Relaxed structures: C2/m MnPS3(001) on Fd-3m Si(111)

3 cells of MnPS3(001) on 7 of Si(111), with [010] along [2-31]; the film is strained by −2.7% and −2.7% in the plane and +2.9% along its normal. The learned potential PET-MAD placed the film on the substrate, for up to three pairs of terminations. DFT then relaxed up to 6 Å on each side of the interface, with the rest of the substrate held and the rest of the film rigid, and the same atoms of each slab alone.

The interface (7 H, 18 Mn, 18 P, 54 S and 112 Si atoms), relaxed in r2SCAN+rVV10:
209
Lattice="-1.9202 9.9774 0 -7.6806 -6.6516 0 0 0 57.6" pbc="T T F"
H -5.749 -3.32 6.867
H -7.669 0.006 6.867
H -3.829 0.006 6.867
H -9.589 3.332 6.867
H -5.749 3.332 6.867
H -1.909 3.332 6.867
H -3.829 6.657 6.867
Si -5.752 -3.322 8.36
Si -7.672 0.004 8.36
Si -3.832 0.004 8.36
Si -9.592 3.33 8.36
Si -5.752 3.33 8.36
Si -1.911 3.33 8.36
Si -3.832 6.655 8.36
Si -7.673 -2.215 9.116
Si -3.833 -2.215 9.116
Si -5.753 1.111 9.116
Si -1.913 1.111 9.116
Si -7.673 4.437 9.116
Si -3.833 4.437 9.116
Si -1.912 7.763 9.116
Si -7.671 -2.214 11.465
Si -3.831 -2.214 11.465
Si -5.751 1.112 11.465
Si -1.911 1.112 11.465
Si -7.671 4.438 11.465
Si -3.831 4.438 11.465
Si -1.911 7.764 11.465
Si -7.671 -4.431 12.245
Si -5.751 -1.106 12.245
Si -1.911 -1.106 12.245
Si -7.671 2.22 12.245
Si -3.831 2.22 12.245
Si -5.751 5.546 12.245
Si -1.91 5.546 12.245
Si -7.681 -4.434 14.592
Si -5.76 -1.109 14.592
Si -1.92 -1.109 14.592
Si -7.681 2.217 14.592
Si -3.84 2.217 14.592
Si -5.76 5.543 14.592
Si -1.92 5.543 14.592
Si -5.76 -3.326 15.376
Si -7.681 0 15.376
Si -3.84 0 15.376
Si 0 0 15.376
Si -5.76 3.326 15.376
Si -1.92 3.326 15.376
Si -3.84 6.652 15.376
Si -5.76 -3.326 17.727
Si -7.681 0 17.727
Si -3.84 0 17.727
Si 0 0 17.727
Si -5.76 3.326 17.727
Si -1.92 3.326 17.727
Si -3.84 6.652 17.727
Si -7.681 -2.217 18.511
Si -3.84 -2.217 18.511
Si -5.76 1.109 18.511
Si -1.92 1.109 18.511
Si -7.681 4.434 18.511
Si -3.84 4.434 18.511
Si -1.92 7.76 18.511
Si -7.681 -2.217 20.863
Si -3.84 -2.217 20.863
Si -5.76 1.109 20.863
Si -1.92 1.109 20.863
Si -7.681 4.434 20.863
Si -3.84 4.434 20.863
Si -1.92 7.76 20.863
Si -7.681 -4.434 21.647
Si -5.76 -1.109 21.647
Si -1.92 -1.109 21.647
Si -7.681 2.217 21.647
Si -3.84 2.217 21.647
Si -5.76 5.543 21.647
Si -1.92 5.543 21.647
Si -7.681 -4.434 23.999
Si -5.76 -1.109 23.999
Si -1.92 -1.109 23.999
Si -7.681 2.217 23.999
Si -3.84 2.217 23.999
Si -5.76 5.543 23.999
Si -1.92 5.543 23.999
Si -5.76 -3.326 24.782
Si -7.681 0 24.782
Si -3.84 0 24.782
Si 0 0 24.782
Si -5.76 3.326 24.782
Si -1.92 3.326 24.782
Si -3.84 6.652 24.782
Si -5.758 -3.324 27.14
Si -7.687 -0.008 27.139
Si -3.851 0.003 27.139
Si -0.005 -0.001 27.133
Si -5.769 3.323 27.135
Si -1.923 3.323 27.135
Si -3.844 6.653 27.133
Si -7.682 -2.227 27.921
Si -3.837 -2.212 27.919
Si -5.775 1.108 27.92
Si -1.927 1.106 27.906
Si -7.684 4.435 27.908
Si -3.845 4.433 27.901
Si -1.923 7.757 27.906
Si -7.683 -2.223 30.293
Si -3.835 -2.214 30.29
Si -5.771 1.111 30.29
Si -1.913 1.102 30.269
Si -7.696 4.427 30.272
Si -3.845 4.436 30.261
Si -1.923 7.774 30.267
Si -3.829 2.21 30.936
Si -5.778 5.533 30.945
Si -1.925 5.561 30.942
Si -7.684 -4.441 30.982
Si -5.759 -1.11 30.975
Si -1.915 -1.105 30.982
Si -7.691 2.219 30.981
S -6.307 -2.99 34.034
S -3.746 -0.783 34.031
S -6.936 0.334 34.035
S -1.194 1.416 34.067
S -4.405 2.569 34.075
S -7.594 3.68 34.065
S -1.824 4.731 34.073
S -4.988 5.884 34.069
S -2.438 8.092 34.061
P -5.662 -1.147 34.565
P -9.502 3.286 34.605
P -3.739 4.396 34.62
Mn -8.222 -3.378 35.718
Mn -8.853 -0.033 35.708
Mn -3.104 1.06 35.711
Mn -6.311 2.18 35.717
Mn -6.949 5.515 35.708
Mn -4.372 7.724 35.715
P -5.66 -1.146 36.781
P -9.497 3.288 36.816
P -3.736 4.397 36.826
S -4.388 -2.612 37.343
S -7.568 -1.517 37.337
S -5.028 0.688 37.344
S -6.943 -4.852 37.362
S -1.809 -0.408 37.353
S -8.227 1.817 37.362
S -2.47 2.918 37.364
S -5.655 4.033 37.351
S -3.097 6.236 37.362
S -8.185 -3.315 40.62
S -5.689 -1.154 40.629
S -8.809 -0.073 40.62
S -3.049 1.036 40.62
S -6.265 2.228 40.62
S -9.529 3.281 40.629
S -3.769 4.389 40.629
S -6.889 5.47 40.62
S -4.345 7.771 40.62
P -7.563 -1.514 41.156
P -1.803 -0.406 41.156
P -5.643 4.029 41.156
Mn -6.922 -4.835 42.285
Mn -4.36 -2.627 42.285
Mn -5.001 0.708 42.285
Mn -8.2 1.808 42.285
Mn -2.44 2.916 42.285
Mn -3.081 6.251 42.285
P -7.558 -1.513 43.414
P -1.798 -0.405 43.414
P -5.638 4.03 43.414
S -6.313 -2.955 43.949
S -3.672 -0.765 43.941
S -6.936 0.287 43.949
S -1.176 1.396 43.949
S -4.392 2.588 43.949
S -7.512 3.669 43.941
S -1.752 4.778 43.941
S -5.016 5.83 43.949
S -2.472 8.131 43.949
S -6.868 -4.873 47.308
S -4.324 -2.572 47.308
S -7.589 -1.519 47.316
S -1.828 -0.41 47.316
S -4.948 0.67 47.308
S -8.165 1.862 47.308
S -2.404 2.971 47.308
S -5.668 4.024 47.316
S -3.028 6.213 47.308
P -3.703 -0.771 47.843
P -7.543 3.663 47.843
P -1.782 4.772 47.843
Mn -6.259 -2.992 48.972
Mn -6.901 0.342 48.972
Mn -1.141 1.451 48.972
Mn -4.339 2.551 48.972
Mn -4.981 5.885 48.972
Mn -2.419 8.094 48.972
P -3.697 -0.77 50.102
P -7.538 3.664 50.102
P -1.777 4.773 50.102
S -8.212 -3.32 50.637
S -5.572 -1.131 50.629
S -8.836 -0.078 50.637
S -3.076 1.03 50.637
S -6.292 2.223 50.637
S -9.412 3.303 50.629
S -3.651 4.412 50.629
S -6.916 5.465 50.637
S -4.372 7.766 50.637

The strained slab of C2/m MnPS3(001) alone (18 Mn, 18 P and 54 S atoms), relaxed in r2SCAN+rVV10:
90
Lattice="-1.9202 9.9774 0 -7.6806 -6.6516 0 0 0 30.24" pbc="T T F"
S -6.296 -2.982 6.794
S -3.754 -0.78 6.794
S -6.932 0.321 6.792
S -1.17 1.428 6.793
S -4.376 2.56 6.793
S -7.593 3.654 6.794
S -1.834 4.762 6.794
S -5.011 5.863 6.793
S -2.455 8.103 6.793
P -5.661 -1.146 7.341
P -9.5 3.286 7.341
P -3.74 4.394 7.341
Mn -8.222 -3.367 8.444
Mn -8.861 -0.037 8.443
Mn -3.101 1.072 8.444
Mn -6.302 2.175 8.443
Mn -6.941 5.506 8.443
Mn -4.382 7.718 8.443
P -5.659 -1.147 9.553
P -9.498 3.287 9.553
P -3.738 4.395 9.553
S -6.944 -4.853 10.098
S -4.389 -2.617 10.098
S -7.57 -1.515 10.092
S -1.808 -0.407 10.092
S -5.024 0.69 10.098
S -8.228 1.817 10.099
S -2.468 2.925 10.099
S -5.65 4.027 10.092
S -3.104 6.232 10.098
S -8.184 -3.315 13.456
S -5.688 -1.153 13.464
S -8.808 -0.073 13.456
S -3.048 1.036 13.456
S -6.264 2.228 13.456
S -9.529 3.281 13.464
S -3.768 4.39 13.464
S -6.888 5.47 13.456
S -4.344 7.771 13.456
P -7.563 -1.514 13.991
P -1.802 -0.405 13.991
P -5.643 4.029 13.991
Mn -6.921 -4.835 15.12
Mn -4.359 -2.626 15.12
Mn -5.001 0.708 15.12
Mn -8.199 1.808 15.12
Mn -2.439 2.917 15.12
Mn -3.081 6.251 15.12
P -7.557 -1.513 16.249
P -1.797 -0.404 16.249
P -5.637 4.03 16.249
S -6.312 -2.954 16.785
S -3.671 -0.765 16.776
S -6.936 0.288 16.785
S -1.175 1.396 16.785
S -4.392 2.589 16.785
S -7.512 3.669 16.776
S -1.751 4.778 16.776
S -5.016 5.831 16.785
S -2.472 8.132 16.785
S -6.867 -4.872 20.143
S -4.324 -2.572 20.143
S -4.947 0.671 20.143
S -8.164 1.863 20.143
S -2.403 2.971 20.143
S -3.027 6.213 20.143
S -7.588 -1.519 20.151
S -1.827 -0.41 20.151
S -5.668 4.024 20.151
P -3.702 -0.771 20.678
P -7.542 3.664 20.678
P -1.782 4.772 20.678
Mn -6.258 -2.992 21.808
Mn -6.9 0.342 21.808
Mn -1.14 1.451 21.808
Mn -4.338 2.551 21.808
Mn -4.98 5.886 21.808
Mn -2.418 8.094 21.808
P -3.697 -0.77 22.937
P -7.537 3.664 22.937
P -1.776 4.773 22.937
S -8.211 -3.32 23.472
S -5.571 -1.131 23.464
S -8.835 -0.078 23.472
S -3.075 1.031 23.472
S -6.291 2.223 23.472
S -9.411 3.304 23.464
S -3.651 4.412 23.464
S -6.915 5.465 23.472
S -4.371 7.766 23.472
